Relaxed structures: R-3m PtTe(0001) on P-3m1 HfTe2(0001)

1 cell of PtTe(0001) on 1 of HfTe2(0001), with [2-1-10] along [11-20]; the film is strained by +0.1% and +0.1% in the plane and +0.1% along its normal. The learned potential PET-MAD placed the film on the substrate, for up to three pairs of terminations. DFT then relaxed up to 6 Å on each side of the interface, with the rest of the substrate held and the rest of the film rigid, and the same atoms of each slab alone.

The interface (2 Hf, 4 Pt and 8 Te atoms), relaxed in r2SCAN+rVV10:
14
Lattice="3.9641 0 0 -1.982 3.433 0 0 0 38.4" pbc="T T F"
Te 1.979 1.141 7.212
Hf 1.978 3.424 8.966
Te -0.004 2.288 10.713
Te 1.983 1.138 14.005
Hf 1.985 3.423 15.749
Te -0.002 2.286 17.511
Te 1.983 1.14 20.547
Pt 1.984 3.428 21.776
Pt 0.003 2.283 23.255
Te 1.985 1.141 24.505
Te -1.979 3.428 27.221
Pt 0.005 2.282 28.471
Pt 1.987 1.136 29.957
Te -1.977 3.425 31.188

The strained slab of R-3m PtTe(0001) alone (4 Pt and 4 Te atoms), relaxed in r2SCAN+rVV10:
8
Lattice="3.9641 0 0 -1.982 3.433 0 0 0 24" pbc="T T F"
Te 1.991 1.132 6.675
Pt -1.972 3.42 7.911
Pt 0.007 2.278 9.385
Te 1.993 1.131 10.635
Te -1.979 3.428 13.361
Pt 0.005 2.282 14.611
Pt 1.987 1.136 16.097
Te -1.977 3.425 17.329
